Relaxed structures from a DFT study of CoCp(CO)2 adsorbed on hydroxylated anatase TiO2(001), with 4.7 terminal OH per nm²

They can include metastable forms and reference structures, such as a clean host or a free molecule. Learned potentials proposed many of the starting structures, and made any amorphous part.

A slab (C7CoH17O80Ti36), relaxed in r2SCAN+rVV10 with the first 63 atoms held:
141
Lattice="11.3252 0 0 0 11.3252 0 0 0 33" pbc="T T F"
H 8.209 0.358 5
H 1.219 0.565 5.51
H 5.074 3.08 5.616
O 7.602 0.597 5.709
H 11.316 2.146 5.725
O 0.296 0.587 5.818
O 3.492 0.589 5.821
H 3.692 1.567 5.768
H 7.426 2.144 5.76
O 11.254 3.138 5.788
O 4.137 3.077 5.883
O 7.269 3.125 5.881
O 0.017 5.879 6.621
O 3.733 5.895 6.627
O 7.56 5.909 6.598
O 11.28 9.149 6.622
O 3.805 9.166 6.598
O 7.571 9.197 6.658
Ti 11.31 4.165 7.205
Ti 3.755 10.856 7.22
Ti 7.536 10.867 7.233
Ti 3.772 4.221 7.28
Ti 7.527 4.213 7.252
Ti 11.322 10.812 7.269
Ti -0.001 7.499 7.414
Ti 3.772 7.538 7.405
Ti 7.549 7.511 7.417
O 9.453 11.131 7.65
O 5.666 11.151 7.643
O 1.909 3.917 7.657
O 9.411 4.004 7.693
O 5.644 4.198 7.778
O 5.663 7.532 7.775
O 9.434 7.519 7.785
O 1.884 7.566 7.78
O 1.871 10.9 7.752
O 3.765 3.738 9.233
O 7.541 3.722 9.218
O 11.323 3.737 9.187
O 7.551 11.246 9.197
O 11.315 11.25 9.237
O 3.781 11.277 9.204
O 3.774 7.502 9.328
O 7.546 7.479 9.333
O 11.324 7.494 9.337
Ti 1.874 3.714 9.639
Ti 9.431 3.734 9.633
Ti 5.655 11.305 9.639
Ti 9.438 11.298 9.65
Ti 5.659 3.75 9.663
Ti 1.887 7.501 9.727
Ti 5.658 7.518 9.728
Ti 9.437 7.51 9.728
Ti 1.89 11.271 9.658
O 1.877 1.839 10.058
O 5.665 1.846 10.059
O 9.434 1.844 10.06
O 1.883 5.615 10.093
O 5.657 5.631 10.125
O 9.435 5.617 10.103
O 1.894 9.389 10.119
O 5.66 9.404 10.093
O 9.427 9.398 10.096
O 5.648 11.287 11.607
O 9.433 11.294 11.638
O 1.868 3.723 11.67
O 5.653 3.722 11.69
O 9.439 3.725 11.677
O 1.883 7.511 11.673
O 5.665 7.517 11.701
O 9.425 7.508 11.687
O 1.885 11.293 11.658
Ti 1.889 9.413 12.043
Ti 5.66 9.409 12.035
Ti 9.428 9.414 12.03
Ti 5.646 1.829 12.08
Ti 1.88 1.861 12.103
Ti 9.431 1.866 12.094
Ti 1.881 5.611 12.094
Ti 5.664 5.586 12.121
Ti 9.43 5.601 12.125
O 3.773 9.412 12.441
O 7.546 9.414 12.435
O 11.32 9.389 12.429
O 3.754 1.841 12.529
O 7.549 1.829 12.498
O 11.315 1.801 12.542
O 3.775 5.627 12.524
O 11.321 5.603 12.537
O 7.539 5.606 12.567
O 5.66 1.457 13.971
O 1.895 6.001 13.998
O 1.882 9.408 13.996
O 9.434 9.404 13.982
O 5.663 9.479 13.983
O 1.873 1.737 14.096
O 9.416 1.721 14.084
O 5.627 5.747 14.116
O 9.448 5.857 14.071
Ti 11.321 9.398 14.34
Ti 3.783 9.434 14.362
Ti 7.552 9.406 14.358
Ti 0.003 1.435 14.515
Ti 3.783 1.431 14.513
Ti 7.541 1.421 14.462
Ti 0.013 6.076 14.503
Ti 3.772 6.091 14.483
Ti 7.547 6.034 14.55
O 7.496 7.744 15.09
O 3.811 7.768 15.11
O 11.313 7.778 15.145
O 3.71 11.073 15.142
O 7.587 11.084 15.09
O 11.302 11.087 15.089
O 4.078 2.499 15.905
O 7.171 2.537 15.882
O 0.209 5.019 15.91
O 3.428 4.98 15.922
O 11.255 2.472 16.042
H 3.862 3.475 15.978
H 0.063 4.035 16.031
O 7.613 5.083 16.037
H 6.228 2.533 16.131
H 7.538 4.092 16.081
H 2.493 4.975 16.188
H 10.66 2.14 16.73
H 9.669 7.164 16.853
O 5.723 9.798 17.268
O 9.373 0.68 17.532
C 6.81 9.652 17.621
C 9.416 7.569 17.817
C 8.982 10.944 17.768
H 7.379 6.763 18.177
Co 8.416 9.376 18.16
H 11.176 8.839 18.315
C 8.207 7.362 18.527
C 10.207 8.453 18.592
C 8.278 8.067 19.781
C 9.51 8.742 19.821
H 7.505 8.097 20.532
H 9.862 9.39 20.607

A slab (C7CoH17O80Ti36), relaxed in r2SCAN+rVV10 with the first 63 atoms held:
141
Lattice="11.3252 0 0 0 11.3252 0 0 0 33" pbc="T T F"
H 8.209 0.358 5
H 1.219 0.565 5.51
H 5.074 3.08 5.616
O 7.602 0.597 5.709
H 11.316 2.146 5.725
O 0.296 0.587 5.818
O 3.492 0.589 5.821
H 3.692 1.567 5.768
H 7.426 2.144 5.76
O 11.254 3.138 5.788
O 4.137 3.077 5.883
O 7.269 3.125 5.881
O 0.017 5.879 6.621
O 3.733 5.895 6.627
O 7.56 5.909 6.598
O 11.28 9.149 6.622
O 3.805 9.166 6.598
O 7.571 9.197 6.658
Ti 11.31 4.165 7.205
Ti 3.755 10.856 7.22
Ti 7.536 10.867 7.233
Ti 3.772 4.221 7.28
Ti 7.527 4.213 7.252
Ti 11.322 10.812 7.269
Ti -0.001 7.499 7.414
Ti 3.772 7.538 7.405
Ti 7.549 7.511 7.417
O 9.453 11.131 7.65
O 5.666 11.151 7.643
O 1.909 3.917 7.657
O 9.411 4.004 7.693
O 5.644 4.198 7.778
O 5.663 7.532 7.775
O 9.434 7.519 7.785
O 1.884 7.566 7.78
O 1.871 10.9 7.752
O 3.765 3.738 9.233
O 7.541 3.722 9.218
O 11.323 3.737 9.187
O 7.551 11.246 9.197
O 11.315 11.25 9.237
O 3.781 11.277 9.204
O 3.774 7.502 9.328
O 7.546 7.479 9.333
O 11.324 7.494 9.337
Ti 1.874 3.714 9.639
Ti 9.431 3.734 9.633
Ti 5.655 11.305 9.639
Ti 9.438 11.298 9.65
Ti 5.659 3.75 9.663
Ti 1.887 7.501 9.727
Ti 5.658 7.518 9.728
Ti 9.437 7.51 9.728
Ti 1.89 11.271 9.658
O 1.877 1.839 10.058
O 5.665 1.846 10.059
O 9.434 1.844 10.06
O 1.883 5.615 10.093
O 5.657 5.631 10.125
O 9.435 5.617 10.103
O 1.894 9.389 10.119
O 5.66 9.404 10.093
O 9.427 9.398 10.096
O 5.649 11.287 11.607
O 9.435 11.294 11.638
O 1.87 3.723 11.67
O 5.655 3.722 11.69
O 9.441 3.725 11.677
O 1.885 7.511 11.673
O 5.667 7.517 11.701
O 9.426 7.508 11.687
O 1.887 11.293 11.657
Ti 1.891 9.413 12.043
Ti 5.661 9.409 12.035
Ti 9.429 9.414 12.03
Ti 5.648 1.829 12.08
Ti 1.883 1.861 12.103
Ti 9.433 1.866 12.094
Ti 1.883 5.611 12.094
Ti 5.666 5.585 12.121
Ti 9.431 5.601 12.125
O 3.775 9.412 12.441
O 7.548 9.415 12.435
O 11.322 9.389 12.428
O 3.756 1.841 12.529
O 7.551 1.829 12.499
O 11.317 1.801 12.542
O 3.776 5.627 12.524
O 11.323 5.603 12.537
O 7.54 5.605 12.568
O 5.662 1.454 13.971
O 1.896 6.001 13.998
O 1.883 9.411 13.995
O 9.435 9.403 13.981
O 5.664 9.479 13.983
O 1.876 1.734 14.096
O 9.418 1.721 14.084
O 5.629 5.747 14.116
O 9.45 5.86 14.071
Ti 11.322 9.398 14.34
Ti 3.784 9.434 14.362
Ti 7.553 9.407 14.358
Ti 0.005 1.435 14.515
Ti 3.785 1.429 14.514
Ti 7.543 1.42 14.464
Ti 0.014 6.078 14.503
Ti 3.774 6.091 14.483
Ti 7.547 6.035 14.551
O 7.498 7.745 15.088
O 3.812 7.769 15.109
O 11.318 7.779 15.145
O 3.715 11.072 15.146
O 7.591 11.083 15.093
O 11.303 11.087 15.091
O 4.08 2.5 15.903
O 7.172 2.538 15.881
O 0.211 5.02 15.909
O 3.428 4.979 15.921
O 11.261 2.474 16.04
H 3.863 3.475 15.976
H 0.068 4.036 16.028
O 7.618 5.084 16.038
H 6.229 2.534 16.13
H 7.542 4.093 16.082
H 2.493 4.974 16.187
H 10.669 2.142 16.73
H 9.604 7.074 16.822
O 5.803 9.74 17.287
O 9.397 0.69 17.532
C 6.895 9.608 17.629
C 9.45 7.521 17.788
C 9.037 10.942 17.763
H 11.273 8.763 18.082
Co 8.511 9.359 18.15
H 7.435 6.776 18.354
C 10.323 8.41 18.454
C 8.3 7.368 18.609
C 9.737 8.762 19.726
C 8.495 8.111 19.825
H 10.169 9.432 20.452
H 7.795 8.184 20.642

A slab (C7CoH17O80Ti36), relaxed in r2SCAN+rVV10 with the first 63 atoms held:
141
Lattice="11.3252 0 0 0 11.3252 0 0 0 33" pbc="T T F"
H 8.209 0.358 5
H 1.219 0.565 5.51
H 5.074 3.08 5.616
O 7.602 0.597 5.709
H 11.316 2.146 5.725
O 0.296 0.587 5.818
O 3.492 0.589 5.821
H 3.692 1.567 5.768
H 7.426 2.144 5.76
O 11.254 3.138 5.788
O 4.137 3.077 5.883
O 7.269 3.125 5.881
O 0.017 5.879 6.621
O 3.733 5.895 6.627
O 7.56 5.909 6.598
O 11.28 9.149 6.622
O 3.805 9.166 6.598
O 7.571 9.197 6.658
Ti 11.31 4.165 7.205
Ti 3.755 10.856 7.22
Ti 7.536 10.867 7.233
Ti 3.772 4.221 7.28
Ti 7.527 4.213 7.252
Ti 11.322 10.812 7.269
Ti -0.001 7.499 7.414
Ti 3.772 7.538 7.405
Ti 7.549 7.511 7.417
O 9.453 11.131 7.65
O 5.666 11.151 7.643
O 1.909 3.917 7.657
O 9.411 4.004 7.693
O 5.644 4.198 7.778
O 5.663 7.532 7.775
O 9.434 7.519 7.785
O 1.884 7.566 7.78
O 1.871 10.9 7.752
O 3.765 3.738 9.233
O 7.541 3.722 9.218
O 11.323 3.737 9.187
O 7.551 11.246 9.197
O 11.315 11.25 9.237
O 3.781 11.277 9.204
O 3.774 7.502 9.328
O 7.546 7.479 9.333
O 11.324 7.494 9.337
Ti 1.874 3.714 9.639
Ti 9.431 3.734 9.633
Ti 5.655 11.305 9.639
Ti 9.438 11.298 9.65
Ti 5.659 3.75 9.663
Ti 1.887 7.501 9.727
Ti 5.658 7.518 9.728
Ti 9.437 7.51 9.728
Ti 1.89 11.271 9.658
O 1.877 1.839 10.058
O 5.665 1.846 10.059
O 9.434 1.844 10.06
O 1.883 5.615 10.093
O 5.657 5.631 10.125
O 9.435 5.617 10.103
O 1.894 9.389 10.119
O 5.66 9.404 10.093
O 9.427 9.398 10.096
O 5.649 11.287 11.607
O 9.434 11.294 11.638
O 1.869 3.723 11.67
O 5.654 3.723 11.69
O 9.44 3.725 11.677
O 1.885 7.511 11.673
O 5.666 7.517 11.701
O 9.426 7.508 11.687
O 1.886 11.293 11.658
Ti 1.89 9.413 12.043
Ti 5.661 9.409 12.035
Ti 9.429 9.414 12.03
Ti 5.647 1.829 12.08
Ti 1.881 1.861 12.103
Ti 9.432 1.866 12.094
Ti 1.882 5.611 12.094
Ti 5.665 5.586 12.121
Ti 9.431 5.601 12.125
O 3.774 9.412 12.441
O 7.547 9.414 12.435
O 11.321 9.389 12.429
O 3.755 1.841 12.529
O 7.55 1.829 12.498
O 11.316 1.801 12.542
O 3.776 5.627 12.525
O 11.322 5.603 12.537
O 7.54 5.606 12.568
O 5.661 1.456 13.971
O 1.896 6.001 13.998
O 1.883 9.41 13.996
O 9.434 9.406 13.981
O 5.663 9.479 13.983
O 1.875 1.736 14.096
O 9.417 1.721 14.084
O 5.629 5.748 14.117
O 9.45 5.858 14.071
Ti 11.322 9.399 14.34
Ti 3.784 9.434 14.362
Ti 7.553 9.408 14.358
Ti 0.005 1.436 14.515
Ti 3.784 1.431 14.514
Ti 7.542 1.421 14.462
Ti 0.013 6.077 14.503
Ti 3.773 6.091 14.483
Ti 7.548 6.036 14.553
O 7.5 7.746 15.091
O 3.812 7.768 15.109
O 11.314 7.779 15.145
O 3.713 11.073 15.144
O 7.588 11.084 15.092
O 11.303 11.087 15.091
O 4.079 2.5 15.903
O 7.172 2.541 15.879
O 0.21 5.021 15.911
O 3.429 4.98 15.922
O 11.258 2.475 16.04
H 3.863 3.475 15.977
H 0.066 4.037 16.03
O 7.616 5.087 16.041
H 6.228 2.538 16.126
H 7.542 4.096 16.083
H 2.494 4.976 16.189
H 10.661 2.146 16.727
H 9.673 7.139 16.866
O 5.76 9.762 17.27
O 9.374 0.695 17.526
C 6.848 9.63 17.624
C 9.451 7.565 17.828
C 9 10.953 17.765
H 11.225 8.843 18.247
Co 8.458 9.379 18.163
H 7.424 6.769 18.265
C 8.261 7.374 18.578
C 10.264 8.464 18.559
C 8.37 8.104 19.815
C 9.601 8.78 19.801
H 7.619 8.15 20.587
H 9.975 9.445 20.564

A slab (C7CoH17O80Ti36), relaxed in r2SCAN+rVV10 with the first 63 atoms held:
141
Lattice="11.3252 0 0 0 11.3252 0 0 0 33" pbc="T T F"
H 8.209 0.358 5
H 1.219 0.565 5.51
H 5.074 3.08 5.616
O 7.602 0.597 5.709
H 11.316 2.146 5.725
O 0.296 0.587 5.818
O 3.492 0.589 5.821
H 3.692 1.567 5.768
H 7.426 2.144 5.76
O 11.254 3.138 5.788
O 4.137 3.077 5.883
O 7.269 3.125 5.881
O 0.017 5.879 6.621
O 3.733 5.895 6.627
O 7.56 5.909 6.598
O 11.28 9.149 6.622
O 3.805 9.166 6.598
O 7.571 9.197 6.658
Ti 11.31 4.165 7.205
Ti 3.755 10.856 7.22
Ti 7.536 10.867 7.233
Ti 3.772 4.221 7.28
Ti 7.527 4.213 7.252
Ti 11.322 10.812 7.269
Ti -0.001 7.499 7.414
Ti 3.772 7.538 7.405
Ti 7.549 7.511 7.417
O 9.453 11.131 7.65
O 5.666 11.151 7.643
O 1.909 3.917 7.657
O 9.411 4.004 7.693
O 5.644 4.198 7.778
O 5.663 7.532 7.775
O 9.434 7.519 7.785
O 1.884 7.566 7.78
O 1.871 10.9 7.752
O 3.765 3.738 9.233
O 7.541 3.722 9.218
O 11.323 3.737 9.187
O 7.551 11.246 9.197
O 11.315 11.25 9.237
O 3.781 11.277 9.204
O 3.774 7.502 9.328
O 7.546 7.479 9.333
O 11.324 7.494 9.337
Ti 1.874 3.714 9.639
Ti 9.431 3.734 9.633
Ti 5.655 11.305 9.639
Ti 9.438 11.298 9.65
Ti 5.659 3.75 9.663
Ti 1.887 7.501 9.727
Ti 5.658 7.518 9.728
Ti 9.437 7.51 9.728
Ti 1.89 11.271 9.658
O 1.877 1.839 10.058
O 5.665 1.846 10.059
O 9.434 1.844 10.06
O 1.883 5.615 10.093
O 5.657 5.631 10.125
O 9.435 5.617 10.103
O 1.894 9.389 10.119
O 5.66 9.404 10.093
O 9.427 9.398 10.096
O 5.644 11.285 11.604
O 9.44 11.295 11.637
O 1.88 3.722 11.668
O 5.665 3.722 11.693
O 9.422 3.725 11.678
O 1.877 7.511 11.676
O 5.659 7.519 11.699
O 9.429 7.509 11.688
O 1.881 11.295 11.657
Ti 1.879 9.413 12.043
Ti 5.65 9.408 12.034
Ti 9.429 9.414 12.03
Ti 5.655 1.826 12.08
Ti 1.89 1.861 12.102
Ti 9.429 1.865 12.095
Ti 1.88 5.608 12.095
Ti 5.664 5.587 12.121
Ti 9.431 5.6 12.124
O 3.764 9.415 12.441
O 7.542 9.418 12.426
O 11.316 9.394 12.437
O 3.766 1.841 12.529
O 7.551 1.81 12.507
O 11.318 1.825 12.538
O 3.778 5.628 12.525
O 11.32 5.59 12.533
O 7.537 5.624 12.571
O 5.67 1.424 13.972
O 1.895 5.974 14.001
O 1.873 9.42 13.994
O 9.43 9.417 13.979
O 5.654 9.464 13.985
O 1.888 1.735 14.089
O 9.411 1.706 14.086
O 5.631 5.767 14.118
O 9.446 5.855 14.069
Ti 7.541 9.405 14.346
Ti 3.759 9.431 14.361
Ti 11.309 9.408 14.353
Ti 3.793 1.423 14.512
Ti 7.544 1.385 14.478
Ti 0.01 1.46 14.502
Ti 0.011 6.069 14.505
Ti 3.772 6.088 14.484
Ti 7.548 6.051 14.551
O 3.803 7.767 15.109
O 7.52 7.766 15.127
O 11.315 7.765 15.107
O 7.585 11.047 15.147
O 11.308 11.117 15.065
O 3.732 11.066 15.154
O 4.103 2.502 15.892
O 7.173 2.523 15.873
O 3.439 4.978 15.927
O 11.277 2.514 16.018
H 3.876 3.475 15.971
H 0.08 4.07 16.045
O 0.204 5.059 15.955
O 7.623 5.065 16.007
H 6.227 2.531 16.113
H 7.547 4.074 16.054
H 2.505 4.978 16.198
H 10.695 2.185 16.72
H 9.38 6.869 16.97
O 1.594 9.532 17.281
O 9.586 0.737 17.556
C 0.502 9.463 17.639
H 7.484 8.624 17.702
C 9.826 10.956 17.79
C 9.352 7.44 17.881
Co 10.204 9.337 18.181
C 8.362 8.36 18.27
H 11.252 6.84 18.887
C 10.347 7.426 18.91
C 8.725 8.896 19.56
C 9.935 8.296 19.969
H 8.165 9.639 20.107
H 10.472 8.489 20.883

A slab (C7CoH17O80Ti36), relaxed in r2SCAN+rVV10 with the first 63 atoms held:
141
Lattice="11.3252 0 0 0 11.3252 0 0 0 33" pbc="T T F"
H 8.209 0.358 5
H 1.219 0.565 5.51
H 5.074 3.08 5.616
O 7.602 0.597 5.709
H 11.316 2.146 5.725
O 0.296 0.587 5.818
O 3.492 0.589 5.821
H 3.692 1.567 5.768
H 7.426 2.144 5.76
O 11.254 3.138 5.788
O 4.137 3.077 5.883
O 7.269 3.125 5.881
O 0.017 5.879 6.621
O 3.733 5.895 6.627
O 7.56 5.909 6.598
O 11.28 9.149 6.622
O 3.805 9.166 6.598
O 7.571 9.197 6.658
Ti 11.31 4.165 7.205
Ti 3.755 10.856 7.22
Ti 7.536 10.867 7.233
Ti 3.772 4.221 7.28
Ti 7.527 4.213 7.252
Ti 11.322 10.812 7.269
Ti -0.001 7.499 7.414
Ti 3.772 7.538 7.405
Ti 7.549 7.511 7.417
O 9.453 11.131 7.65
O 5.666 11.151 7.643
O 1.909 3.917 7.657
O 9.411 4.004 7.693
O 5.644 4.198 7.778
O 5.663 7.532 7.775
O 9.434 7.519 7.785
O 1.884 7.566 7.78
O 1.871 10.9 7.752
O 3.765 3.738 9.233
O 7.541 3.722 9.218
O 11.323 3.737 9.187
O 7.551 11.246 9.197
O 11.315 11.25 9.237
O 3.781 11.277 9.204
O 3.774 7.502 9.328
O 7.546 7.479 9.333
O 11.324 7.494 9.337
Ti 1.874 3.714 9.639
Ti 9.431 3.734 9.633
Ti 5.655 11.305 9.639
Ti 9.438 11.298 9.65
Ti 5.659 3.75 9.663
Ti 1.887 7.501 9.727
Ti 5.658 7.518 9.728
Ti 9.437 7.51 9.728
Ti 1.89 11.271 9.658
O 1.877 1.839 10.058
O 5.665 1.846 10.059
O 9.434 1.844 10.06
O 1.883 5.615 10.093
O 5.657 5.631 10.125
O 9.435 5.617 10.103
O 1.894 9.389 10.119
O 5.66 9.404 10.093
O 9.427 9.398 10.096
O 5.646 11.29 11.609
O 9.441 11.293 11.638
O 1.868 3.718 11.672
O 5.666 3.719 11.694
O 9.439 3.723 11.681
O 1.903 7.508 11.678
O 5.657 7.52 11.697
O 9.419 7.511 11.68
O 1.88 11.293 11.653
Ti 1.884 9.41 12.037
Ti 5.654 9.411 12.028
Ti 9.43 9.413 12.028
Ti 5.651 1.832 12.086
Ti 1.878 1.857 12.105
Ti 9.435 1.865 12.095
Ti 1.896 5.606 12.106
Ti 5.666 5.59 12.124
Ti 9.431 5.605 12.122
O 3.769 9.423 12.434
O 7.542 9.417 12.422
O 11.32 9.368 12.423
O 3.758 1.841 12.539
O 7.554 1.81 12.511
O 11.313 1.798 12.548
O 0.004 5.605 12.536
O 3.784 5.598 12.54
O 7.543 5.602 12.567
O 5.668 1.469 13.99
O 9.441 5.938 14.042
O 1.91 5.99 14.014
O 1.88 9.441 13.99
O 9.431 9.409 13.977
O 5.656 9.475 13.981
O 1.869 1.693 14.092
O 9.418 1.702 14.097
O 5.646 5.84 14.096
Ti 7.54 9.416 14.341
Ti 11.319 9.39 14.341
Ti 3.769 9.452 14.353
Ti 0.001 1.413 14.524
Ti 3.781 1.435 14.518
Ti 7.546 1.397 14.475
Ti 0.011 6.087 14.49
Ti 3.78 6.117 14.508
Ti 7.557 6.08 14.547
O 3.788 7.794 15.123
O 7.519 7.793 15.14
O 7.59 11.061 15.138
O 11.286 11.07 15.112
O 0.006 7.795 15.165
O 3.738 11.073 15.166
O 0.114 4.96 15.815
O 4.017 2.525 15.891
O 7.241 2.53 15.897
H 0.097 3.962 15.933
H 3.857 3.509 15.99
H 7.585 4.094 16.046
O 3.638 5.055 15.998
O 7.629 5.087 15.998
O 11.296 2.448 16.05
H 6.314 2.526 16.193
H 3.005 5.312 16.69
H 10.648 2.339 16.759
H 9.345 8.177 16.808
C 9.405 8.027 17.872
O 1.881 5.993 18.197
O 9.827 3.685 18.308
H 7.687 6.676 18.269
C 0.767 6.181 18.446
C 10.063 4.797 18.509
H 11.274 9.1 18.453
C 8.532 7.23 18.65
C 10.426 8.498 18.742
Co 10.437 6.447 18.761
C 8.978 7.261 20.021
C 10.141 8.047 20.079
H 8.515 6.742 20.846
H 10.738 8.25 20.954
